Relaxed surfaces of TeSe3Cd4 (I-42m)

Miller indices refer to the conventional cell with roughly a = 6.2 Å, c = 12.4 Å. A slab's termination, or an adsorbate's site, needn't be the most stable one. Unless it was free, the lattice is the bulk crystal's, which may come from another functional.

A (102) slab with H added as an adsorbate (16 Cd, 1 H, 12 Se and 4 Te atoms), relaxed in RPBE with the first 16 atoms held:
33
Lattice="6.3947 0 0 0 18.0736 0 0 0 21.3237" pbc="T T F"
Te 3.155 2.258 5.682
Se 3.162 6.726 5.888
Se 3.17 11.352 5.852
Se 3.133 15.753 5.894
Cd 2.041 9.046 6.498
Cd 1.8 4.566 6.619
Cd 1.878 13.532 6.633
Cd 1.876 17.981 6.599
Cd 4.711 2.24 8.078
Cd 4.612 6.663 8.139
Cd 4.623 11.378 8.098
Cd 4.72 15.805 8.06
Te 6.277 9.022 8.328
Se 6.261 4.485 8.44
Se 6.266 13.553 8.378
Se 6.266 18.062 8.35
Se 3.094 2.246 10.405
Se 3.058 6.696 10.505
Se 3.055 11.311 10.482
Te 3.119 15.808 10.529
Cd 1.632 9.001 10.643
Cd 1.42 0.077 10.67
Cd 1.475 4.439 10.724
Cd 1.389 13.501 10.706
Cd 4.997 2.108 12.232
Cd 4.945 6.448 12.322
Cd 4.924 11.717 12.28
Cd 5.24 15.856 12.391
Se 5.999 9.062 12.636
Se 0.048 0.038 12.989
Se 0.089 13.605 13.09
Te 0.067 4.345 13.25
H 0.408 9.034 13.887

A (102) slab with H added as an adsorbate (16 Cd, 1 H, 12 Se and 4 Te atoms), relaxed in RPBE with the first 16 atoms held:
33
Lattice="6.3947 0 0 0 18.0736 0 0 0 21.3237" pbc="T T F"
Te 3.155 2.258 5.682
Se 3.162 6.726 5.888
Se 3.17 11.352 5.852
Se 3.133 15.753 5.894
Cd 2.041 9.046 6.498
Cd 1.8 4.566 6.619
Cd 1.878 13.532 6.633
Cd 1.876 17.981 6.599
Cd 4.711 2.24 8.078
Cd 4.612 6.663 8.139
Cd 4.623 11.378 8.098
Cd 4.72 15.805 8.06
Te 6.277 9.022 8.328
Se 6.261 4.485 8.44
Se 6.266 13.553 8.378
Se 6.266 18.062 8.35
Se 3.096 2.247 10.383
Se 3.08 6.704 10.491
Se 3.002 11.279 10.474
Te 3.117 15.79 10.535
Cd 1.436 0.073 10.657
Cd 1.501 4.447 10.718
Cd 1.549 8.965 10.704
Cd 1.334 13.466 10.698
Cd 5.006 2.158 12.199
Cd 5.042 6.543 12.229
H 5.349 9.688 12.348
Cd 5.256 15.961 12.378
Cd 4.456 12.232 12.462
Se 0.076 0.11 12.978
Se 6.37 8.795 12.961
Se 0.094 13.71 13.096
Te 0.06 4.375 13.205

A (102) slab with H added as an adsorbate (16 Cd, 1 H, 12 Se and 4 Te atoms, net moment 0.3 μB), relaxed in RPBE with the first 16 atoms held:
33
Lattice="6.3947 0 0 0 18.0736 0 0 0 21.3237" pbc="T T F"
Te 3.155 2.258 5.682
Se 3.162 6.726 5.888
Se 3.17 11.352 5.852
Se 3.133 15.753 5.894
Cd 2.041 9.046 6.498
Cd 1.8 4.566 6.619
Cd 1.878 13.532 6.633
Cd 1.876 17.981 6.599
Cd 4.711 2.24 8.078
Cd 4.612 6.663 8.139
Cd 4.623 11.378 8.098
Cd 4.72 15.805 8.06
Te 6.277 9.022 8.328
Se 6.261 4.485 8.44
Se 6.266 13.553 8.378
Se 6.266 18.062 8.35
Se 3.094 2.243 10.379
Se 3.08 6.708 10.489
Se 3.012 11.281 10.472
Te 3.113 15.779 10.532
Cd 1.439 0.064 10.658
Cd 1.505 4.446 10.716
Cd 1.555 8.981 10.699
Cd 1.328 13.451 10.7
Cd 5.007 2.152 12.193
Cd 5.047 6.548 12.222
H 5.368 9.697 12.391
Cd 5.257 15.942 12.371
Cd 4.41 12.202 12.543
Se 0.068 0.101 12.972
Se 0.002 8.784 12.964
Se 0.085 13.691 13.089
Te 0.058 4.372 13.197

A (102) slab with H added as an adsorbate (16 Cd, 1 H, 12 Se and 4 Te atoms), relaxed in RPBE with the first 16 atoms held:
33
Lattice="6.3947 0 0 0 18.0736 0 0 0 21.3237" pbc="T T F"
Te 3.155 2.258 5.682
Se 3.162 6.726 5.888
Se 3.17 11.352 5.852
Se 3.133 15.753 5.894
Cd 2.041 9.046 6.498
Cd 1.8 4.566 6.619
Cd 1.878 13.532 6.633
Cd 1.876 17.981 6.599
Cd 4.711 2.24 8.078
Cd 4.612 6.663 8.139
Cd 4.623 11.378 8.098
Cd 4.72 15.805 8.06
Te 6.277 9.022 8.328
Se 6.261 4.485 8.44
Se 6.266 13.553 8.378
Se 6.266 18.062 8.35
Se 3.044 2.231 10.428
Se 3.06 6.783 10.524
Se 3.114 11.286 10.469
Te 3.127 15.784 10.529
Cd 1.539 4.509 10.638
Cd 1.4 0.021 10.659
Cd 1.522 9.077 10.743
Cd 1.433 13.444 10.707
Cd 4.87 1.707 12.23
Cd 5.089 11.373 12.227
Cd 4.961 7.281 12.274
Cd 5.252 15.688 12.382
Te 5.946 4.49 12.859
Se 0.072 9.221 13.038
Se 0.077 13.462 13.031
Se 0.095 17.953 13.044
H 0.654 4.469 14.13

A (102) slab with H added as an adsorbate (16 Cd, 1 H, 12 Se and 4 Te atoms, net moment 0.3 μB), relaxed in RPBE with the first 16 atoms held:
33
Lattice="6.3947 0 0 0 18.0736 0 0 0 21.3237" pbc="T T F"
Te 3.155 2.258 5.682
Se 3.162 6.726 5.888
Se 3.17 11.352 5.852
Se 3.133 15.753 5.894
Cd 2.041 9.046 6.498
Cd 1.8 4.566 6.619
Cd 1.878 13.532 6.633
Cd 1.876 17.981 6.599
Cd 4.711 2.24 8.078
Cd 4.612 6.663 8.139
Cd 4.623 11.378 8.098
Cd 4.72 15.805 8.06
Te 6.277 9.022 8.328
Se 6.261 4.485 8.44
Se 6.266 13.553 8.378
Se 6.266 18.062 8.35
Se 2.984 2.256 10.38
Se 3.08 6.792 10.492
Se 3.097 11.29 10.451
Te 3.109 15.8 10.526
Cd 1.354 0.043 10.661
Cd 1.504 4.544 10.688
Cd 1.526 9.075 10.747
Cd 1.427 13.45 10.709
Cd 5.043 7.063 12.216
Cd 5.076 11.33 12.208
Cd 4.627 1.594 12.329
Cd 5.242 15.656 12.376
H 5.424 3.58 12.996
Se 0.009 9.159 12.97
Se 0.057 13.428 13.019
Se 0.048 17.945 13.023
Te 0.179 4.859 13.263

A (102) slab (16 Cd, 12 Se and 4 Te atoms), relaxed in RPBE with the first 16 atoms held:
32
Lattice="6.3947 0 0 0 18.0736 0 0 0 21.3237" pbc="T T F"
Te 3.155 2.258 5.682
Se 3.162 6.726 5.888
Se 3.17 11.352 5.852
Se 3.133 15.753 5.894
Cd 2.041 9.046 6.498
Cd 1.8 4.566 6.619
Cd 1.878 13.532 6.633
Cd 1.876 17.981 6.599
Cd 4.711 2.24 8.078
Cd 4.612 6.663 8.139
Cd 4.623 11.378 8.098
Cd 4.72 15.805 8.06
Te 6.277 9.022 8.328
Se 6.261 4.485 8.44
Se 6.266 13.553 8.378
Se 6.266 18.062 8.35
Se 3.06 2.251 10.389
Se 3.065 11.246 10.447
Se 3.067 6.749 10.475
Te 3.069 15.783 10.495
Cd 1.411 0.074 10.687
Cd 1.511 4.502 10.748
Cd 1.426 13.415 10.727
Cd 1.51 8.997 10.769
Cd 4.984 2.16 12.218
Cd 5.075 6.814 12.223
Cd 5.075 11.278 12.187
Cd 5.217 15.76 12.328
Se 6.354 0.001 12.942
Se 6.323 9.048 12.929
Se 6.364 13.454 12.976
Te 6.356 4.469 13.15
